Relaxed structures from a DFT study of BuPO3H2 adsorbed on α-cristobalite SiO2(101) with 2.4 OSiMe3 and 2.4 OH per nm²

They can include metastable forms and reference structures, such as a clean host or a free molecule. Learned potentials proposed many of the starting structures, and made any amorphous part.

A slab (C12H48O64Si36), relaxed in r2SCAN+rVV10 with the first 40 atoms held:
160
Lattice="12.8567 0 0 -2.0524 12.6918 0 0 0 29" pbc="T T F"
H 7.08 2.814 5
H 3.353 5.987 5
H -0.375 9.16 5
H 8.755 12.333 5
H 1.73 0.184 5.474
H 10.859 3.357 5.474
H 7.132 6.53 5.474
H 3.405 9.703 5.474
O 5.86 1.102 6.332
O 2.133 4.275 6.332
O 11.262 7.448 6.332
O 7.535 10.621 6.332
Si 6.589 2.542 6.355
Si 2.862 5.715 6.355
Si -0.866 8.888 6.355
Si 8.264 12.061 6.355
Si 2.254 0.294 6.843
O 9.267 0.518 6.773
Si 11.383 3.467 6.843
O 5.539 3.691 6.773
Si 7.656 6.64 6.843
O 1.812 6.864 6.773
Si 3.929 9.813 6.843
O 10.941 10.037 6.773
O 0 2.816 6.898
O 9.129 5.989 6.898
O 5.402 9.162 6.898
O 1.675 12.335 6.898
Si 5.232 0.017 7.345
O 2.383 1.84 7.29
Si 1.505 3.19 7.345
O 11.512 5.013 7.29
Si 10.634 6.363 7.345
O 7.785 8.186 7.29
Si 6.907 9.536 7.345
O 4.058 11.358 7.29
O 7.806 2.577 7.414
O 4.078 5.75 7.414
O 0.351 8.923 7.414
O 9.48 12.096 7.414
Si 9.104 1.722 7.835
Si 5.377 4.891 7.847
Si 1.649 8.069 7.839
O 10.411 2.671 7.866
O 6.681 5.845 7.866
O 2.957 9.016 7.865
Si 10.778 11.235 7.854
O -0.774 12.19 7.865
O 5.281 0.635 8.836
O 10.677 7.001 8.828
O 6.935 10.15 8.847
O 1.52 3.802 8.85
O 8.88 1.124 9.31
O 5.18 4.296 9.334
O 1.431 7.486 9.323
O 10.587 10.64 9.345
O 9.6 5.072 10.215
O 2.112 11.411 10.236
Si 4.834 0.189 10.32
O 0.481 1.891 10.3
Si 10.244 6.554 10.315
O 5.869 8.229 10.261
Si 6.504 9.713 10.342
Si 1.118 3.374 10.358
O 11.09 0.576 10.657
O 7.37 3.765 10.736
O 3.629 6.934 10.678
Si 9.595 1.165 10.752
Si 5.86 4.326 10.8
Si 2.134 7.528 10.773
O -0.114 10.096 10.794
Si -1.623 10.671 10.829
O 3.728 1.223 10.878
O 9.134 7.573 10.891
O 5.396 10.728 10.939
O 0.018 4.384 10.984
O 6.102 0.234 11.315
Si 12.546 0.885 11.294
O 9.685 2.676 11.329
O 2.409 3.433 11.327
Si 8.871 4.07 11.259
O 11.525 6.599 11.291
Si 5.101 7.228 11.276
O 7.765 9.759 11.345
Si 1.387 10.426 11.303
O 5.913 5.836 11.387
O 2.209 9.033 11.37
O -1.554 12.184 11.404
O 8.718 0.251 11.738
Si 3.635 2.514 11.846
O 4.994 3.388 11.783
O 1.272 6.602 11.761
O 10.339 9.753 11.81
Si 5.311 12.067 11.849
Si -0.09 5.74 11.865
Si 8.996 8.855 11.874
O 12.446 1.488 12.796
O 8.912 4.68 12.76
O 5.047 7.832 12.781
O 1.429 11.063 12.795
H 12.069 2.365 12.91
H 8.463 5.516 12.923
H 4.665 8.706 12.909
H 1.081 11.951 12.924
O 3.39 1.995 13.348
O -0.309 5.409 13.423
O 8.729 8.33 13.362
H 0.016 8.496 13.44
O 5.138 11.695 13.402
H 7.657 2.139 13.627
H 11.18 8.213 13.845
H 5.973 1.733 13.961
H 3.869 4.963 14.165
C -0.659 8.144 14.225
H 9.892 0.37 14.273
H 6.4 9.878 14.317
C 6.986 1.69 14.364
H 0.928 3.619 14.402
H 6.85 6.055 14.39
H 2.256 6.818 14.54
H 5.244 3.993 14.688
Si -0.176 6.425 14.746
Si 5.455 12.634 14.75
Si 3.182 2.671 14.858
C 4.201 4.231 14.905
Si 8.088 8.133 14.878
H 0.841 1.979 15.045
C 1.365 2.934 15.13
H 8.442 5.634 15.059
C 7.619 6.346 15.113
H -0.563 8.844 15.059
C 6.551 9.152 15.116
C 7.282 12.652 15.119
H 5.666 8.516 15.157
H 7.026 2.319 15.258
C 1.583 6.514 15.345
H 7.69 11.667 15.345
H 10.544 5.637 15.717
H 1.944 5.573 15.755
H 3.417 11.777 15.833
H 4.164 4.715 15.884
H 9.667 9.712 15.931
H 3.333 0.468 15.97
H 9.529 0.605 15.981
C 11.583 5.676 16.047
H 4.859 1.342 16.127
C 3.777 1.454 16.129
H 1.18 3.334 16.13
H 7.163 6.241 16.103
H 1.652 7.271 16.132
H 10.246 8.058 16.134
C 9.355 8.682 16.126
H 6.619 9.7 16.057
C 4.462 11.88 16.129
H 11.902 4.65 16.249
H 4.832 10.886 16.378
H 11.623 6.23 16.987
H 4.497 12.49 17.035
H 3.478 1.789 17.126
H 8.914 8.653 17.126

The free adsorbate (C4H11O3P), relaxed in r2SCAN+rVV10:
19
C4H11O3P
C 1.507 -1.891 1.796
C 0.272 -1.047 1.518
C 0.342 -0.345 0.167
C -0.898 0.504 -0.112
P -0.855 1.272 -1.725
O -0.719 0.405 -2.902
O -2.189 2.155 -1.706
O 0.337 2.337 -1.586
H 1.632 -2.663 1.034
H 2.41 -1.277 1.794
H 1.443 -2.387 2.766
H 0.148 -0.297 2.307
H -0.623 -1.676 1.55
H 1.232 0.29 0.131
H 0.456 -1.088 -0.629
H -1.804 -0.108 -0.082
H -1.016 1.293 0.637
H -2.573 2.213 -2.588
H 0.898 2.309 -2.369
